Relaxed crystal structures

AlOBr (Pmmn), relaxed in HSE06+D3:
{"group": "Pmmn", "origin": 2, "cell": {"a": 3.589, "b": 3.254, "c": 8.214}, "sites": [["Al", "2b", 0.25, 0.75, 0.0984], ["O", "2a", 0.25, 0.25, 0.9574], ["Br", "2a", 0.25, 0.25, 0.3199]]}

LuOF (R-3m), relaxed in HSE06+D3:
{"group": "R-3m", "cell": {"a": 3.71, "c": 18.505}, "sites": [["Lu", "6c", 0, 0, 0.2411], ["O", "6c", 0, 0, 0.1211], ["F", "6c", 0, 0, 0.3693]]}

LuOF (R-3m), relaxed in HSE06+D3:
{"group": "R-3m", "cell": {"a": 3.603, "c": 21.6}, "sites": [["Lu", "6c", 0, 0, 0.3986], ["O", "6c", 0, 0, 0.2955], ["F", "6c", 0, 0, 0.1173]]}

LuOF (P-3m1), no spin, relaxed in HSE06+D3:
{"group": "P-3m1", "cell": {"a": 3.686, "c": 31.903}, "sites": [["O", "2d", "2/3", "1/3", 0.0264], ["Lu", "2d", "1/3", "2/3", 0.0434], ["F", "2c", 0, 0, 0.0764], ["F", "2d", "1/3", "2/3", 0.1181], ["Lu", "2c", 0, 0, 0.1511], ["O", "2d", "2/3", "1/3", 0.1681], ["O", "2c", 0, 0, 0.2209], ["Lu", "2d", "2/3", "1/3", 0.238], ["F", "2d", "1/3", "2/3", 0.2709], ["F", "2d", "2/3", "1/3", 0.3128], ["Lu", "2d", "1/3", "2/3", 0.3458], ["O", "2c", 0, 0, 0.363], ["O", "2d", "1/3", "2/3", 0.415], ["Lu", "2c", 0, 0, 0.4323], ["F", "2d", "2/3", "1/3", 0.4663]]}

AlOF (P-3), relaxed in HSE06+D3:
{"group": "P-3", "cell": {"a": 4.766, "c": 8.82}, "sites": [["Al", "2d", "1/3", "2/3", 0.0311], ["Al", "2c", 0, 0, 0.2256], ["Al", "2d", "2/3", "1/3", 0.2616], ["O", "6g", 0.3579, 0.3331, 0.1223], ["F", "6g", 0.3198, 0.0358, 0.355]]}

AlOF (P21/c), no spin, relaxed in HSE06+D3:
{"group": "P2_1/c", "cell": {"a": 9.434, "b": 4.713, "c": 5.056, "beta": 88.45}, "sites": [["O", "4e", 0.0728, 0.8439, 0.3339], ["Al", "4e", 0.1043, 0.002, 0.6786], ["O", "4e", 0.1888, 0.3024, 0.4537], ["Al", "4e", 0.2788, 0.0235, 0.2335], ["F", "4e", 0.2896, 0.8307, 0.5827], ["F", "4e", 0.4406, 0.139, 0.2104]]}

YOF (R-3m), relaxed in HSE06+D3:
{"group": "R-3m", "cell": {"a": 3.765, "c": 18.763}, "sites": [["Y", "6c", 0, 0, 0.2415], ["O", "6c", 0, 0, 0.1213], ["F", "6c", 0, 0, 0.3695]]}

YOF (R-3m), no spin, relaxed in HSE06+D3:
{"group": "R-3m", "cell": {"a": 3.738, "c": 78.083}, "sites": [["F", "6c", 0, 0, 0.6754], ["Y", "6c", 0, 0, 0.3556], ["O", "6c", 0, 0, 0.0294], ["O", "6c", 0, 0, 0.3845], ["Y", "6c", 0, 0, 0.0584], ["F", "6c", 0, 0, 0.7386], ["F", "6c", 0, 0, 0.0894], ["Y", "6c", 0, 0, 0.7696], ["O", "6c", 0, 0, 0.4436], ["O", "6c", 0, 0, 0.7983], ["Y", "6c", 0, 0, 0.4723], ["F", "6c", 0, 0, 0.1528]]}

LaOF (R-3m), relaxed in HSE06+D3:
{"group": "R-3m", "cell": {"a": 4.008, "c": 20.032}, "sites": [["La", "6c", 0, 0, 0.2419], ["O", "6c", 0, 0, 0.1227], ["F", "6c", 0, 0, 0.3705]]}

YOF (R-3m), no spin, relaxed in HSE06+D3:
{"group": "R-3m", "cell": {"a": 3.729, "c": 59.306}, "sites": [["O", "6c", 0, 0, 0.3477], ["Y", "6c", 0, 0, 0.6905], ["F", "6c", 0, 0, 0.0417], ["F", "6c", 0, 0, 0.7314], ["Y", "6c", 0, 0, 0.0826], ["O", "6c", 0, 0, 0.4256], ["O", "6c", 0, 0, 0.1205], ["Y", "6c", 0, 0, 0.4635], ["F", "6c", 0, 0, 0.8152]]}

LuOCl (P4/nmm), no spin, relaxed in HSE06+D3:
{"group": "P4/nmm", "origin": 2, "cell": {"a": 3.803, "c": 6.459}, "sites": [["Lu", "2c", 0.25, 0.25, 0.1683], ["O", "2a", 0.75, 0.25, 0], ["Cl", "2c", 0.25, 0.25, 0.6256]]}

YOF (P-3m1), relaxed in HSE06+D3:
{"group": "P-3m1", "cell": {"a": 3.734, "c": 45.786}, "sites": [["O", "2d", "1/3", "2/3", 0.0186], ["Y", "2d", "2/3", "1/3", 0.0309], ["F", "2c", 0, 0, 0.0539], ["F", "2d", "2/3", "1/3", 0.0838], ["Y", "2c", 0, 0, 0.1068], ["O", "2d", "1/3", "2/3", 0.1193], ["O", "2c", 0, 0, 0.1558], ["Y", "2d", "1/3", "2/3", 0.1683], ["F", "2d", "2/3", "1/3", 0.1921], ["F", "2c", 0, 0, 0.2391], ["Y", "2d", "1/3", "2/3", 0.2628], ["O", "2d", "2/3", "1/3", 0.2753], ["O", "2d", "1/3", "2/3", 0.3119], ["Y", "2d", "2/3", "1/3", 0.3243], ["F", "2c", 0, 0, 0.3474], ["F", "2d", "2/3", "1/3", 0.3773], ["Y", "2c", 0, 0, 0.4003], ["O", "2d", "1/3", "2/3", 0.4126], ["O", "2c", 0, 0, 0.4498], ["Y", "2d", "1/3", "2/3", 0.4621], ["F", "2d", "2/3", "1/3", 0.4851]]}
